Relaxed structures: I4/mcm Co2B(101) on F-43m CdS(110)

3 cells of Co2B(101) on 2 of CdS(110), with [1-1-1] along [1-10]; the film is strained by +4.3% and −2.6% in the plane and −0.9% along its normal. The learned potential PET-MAD placed the film on the substrate, for up to three pairs of terminations. DFT then relaxed up to 6 Å on each side of the interface, with the rest of the substrate held and the rest of the film rigid, and the same atoms of each slab alone.

The interface (21 B, 22 Cd, 42 Co and 22 S atoms), relaxed in r2SCAN+rVV10:
107
Lattice="4.1451 0 0 0 11.7241 0 0 0 46.08" pbc="T T F"
S 2.08 1.59 6.762
S 2.08 7.452 6.762
Cd 0.007 0.443 7.41
Cd 0.007 6.305 7.41
Cd 2.078 2.964 8.859
Cd 2.078 8.827 8.859
S 0.005 4.418 9.028
S 0.005 10.28 9.028
S 2.076 1.511 10.999
S 2.076 7.373 10.999
Cd 0.003 0.048 11.093
Cd 0.003 5.91 11.093
Cd 2.072 2.931 13.104
S 0 4.396 13.104
Cd 2.072 8.793 13.104
S 0 10.258 13.104
Cd 0 0 15.176
S 2.072 1.466 15.176
Cd 0 5.862 15.176
S 2.072 7.327 15.176
Cd 2.072 2.931 17.249
S 0 4.396 17.249
Cd 2.072 8.793 17.249
S 0 10.258 17.249
Cd 0 0 19.321
S 2.072 1.466 19.321
Cd 0 5.862 19.321
S 2.072 7.327 19.321
Cd 2.072 2.931 21.394
S 0 4.396 21.394
Cd 2.072 8.793 21.394
S 0 10.258 21.394
S 2.136 7.196 23.335
Cd 0.019 0.115 23.384
S 2.085 1.538 23.527
Cd 0.066 5.746 23.549
Cd 2.192 8.901 25.143
S 0.074 10.352 25.43
S 4.096 4.326 25.628
Cd 2.025 2.904 25.675
S 1.45 7.364 27.074
Cd 3.553 5.875 27.675
Cd 0.901 10.059 27.828
S 2.329 2.14 28.253
Co 2.269 0.153 29.292
Co 0.92 7.84 29.263
B 1.394 3.5 29.419
Co 3.455 3.839 29.353
B 0.12 11.357 29.635
Co 0.322 1.667 29.663
Co 1.705 5.518 29.746
B 2.933 7.509 29.664
Co 3.085 9.551 29.764
Co 3.83 6.092 30.782
Co 1.067 10.011 30.835
Co 2.428 2.159 30.907
B 1.243 0.356 31.033
B 4.046 8.189 31.025
B 2.7 4.303 31.136
Co 0.613 3.791 31.347
Co 1.951 7.707 31.398
Co 3.33 11.63 31.415
Co 0.443 1.718 32.431
Co 1.791 5.624 32.442
Co 3.186 9.528 32.433
B 3.839 5.138 32.664
B 1.096 9.07 32.708
B 2.499 1.266 32.753
Co 4.087 7.23 32.941
Co 2.713 3.341 32.977
Co 1.332 11.152 32.958
Co 0.697 3.885 34.036
Co 2.079 7.793 34.036
Co 3.46 11.7 34.036
B 3.668 2.067 34.295
B 0.904 5.975 34.295
B 2.286 9.883 34.295
Co 1.562 1.565 34.555
Co 2.944 5.473 34.555
Co 0.18 9.381 34.555
Co 2.808 3.403 35.627
Co 0.045 7.311 35.627
Co 1.427 11.219 35.627
B 0.703 2.901 35.886
B 2.085 6.809 35.886
B 3.466 10.717 35.886
Co 3.674 1.083 36.146
Co 0.91 4.992 36.146
Co 2.292 8.9 36.146
Co 1.676 1.646 37.218
Co 3.058 5.554 37.218
Co 0.294 9.462 37.218
B 1.884 3.736 37.478
B 3.265 7.644 37.478
B 0.502 11.552 37.478
Co 3.923 3.235 37.737
Co 1.16 7.143 37.737
Co 2.542 11.051 37.737
Co 3.788 1.164 38.809
Co 1.024 5.072 38.809
Co 2.406 8.98 38.809
B 1.682 0.663 39.069
B 3.064 4.571 39.069
B 0.301 8.479 39.069
Co 1.89 2.753 39.328
Co 3.272 6.661 39.328
Co 0.508 10.569 39.328

The strained slab of I4/mcm Co2B(101) alone (21 B and 42 Co atoms), relaxed in r2SCAN+rVV10:
63
Lattice="4.1451 0 0 0 11.7241 0 0 0 24" pbc="T T F"
Co 2.22 0.022 7.017
Co 3.601 3.929 7.017
Co 0.838 7.837 7.017
B 1.54 3.524 7.286
B 2.921 7.431 7.286
B 0.158 11.339 7.286
Co 0.323 1.673 7.462
Co 1.705 5.581 7.462
Co 3.087 9.489 7.462
Co 2.43 2.177 8.522
Co 3.812 6.085 8.522
Co 1.049 9.993 8.522
B 1.258 0.363 8.778
B 2.64 4.271 8.778
B 4.022 8.18 8.778
Co 0.57 3.793 9.097
Co 1.952 7.701 9.097
Co 3.333 11.609 9.097
Co 0.406 1.714 10.143
Co 1.788 5.622 10.143
Co 3.17 9.53 10.143
B 2.461 1.246 10.412
B 3.843 5.154 10.412
B 1.079 9.062 10.412
Co 2.692 3.327 10.659
Co 4.073 7.235 10.659
Co 1.31 11.143 10.659
Co 0.676 3.88 11.741
Co 2.058 7.787 11.741
Co 3.439 11.695 11.741
B 3.647 2.062 12
B 0.883 5.97 12
B 2.265 9.878 12
Co 1.542 1.56 12.259
Co 2.923 5.468 12.259
Co 0.16 9.376 12.259
Co 2.788 3.398 13.332
Co 0.024 7.306 13.332
Co 1.406 11.214 13.332
B 0.682 2.896 13.591
B 2.064 6.804 13.591
B 3.446 10.712 13.591
Co 3.653 1.079 13.851
Co 0.89 4.987 13.851
Co 2.271 8.895 13.851
Co 1.655 1.641 14.923
Co 3.037 5.549 14.923
Co 0.274 9.457 14.923
B 1.863 3.731 15.182
B 3.245 7.639 15.182
B 0.481 11.547 15.182
Co 3.903 3.23 15.442
Co 1.139 7.138 15.442
Co 2.521 11.046 15.442
Co 3.767 1.159 16.514
Co 1.004 5.067 16.514
Co 2.385 8.975 16.514
B 1.662 0.658 16.774
B 3.043 4.566 16.774
B 0.28 8.474 16.774
Co 1.869 2.748 17.033
Co 3.251 6.656 17.033
Co 0.487 10.564 17.033
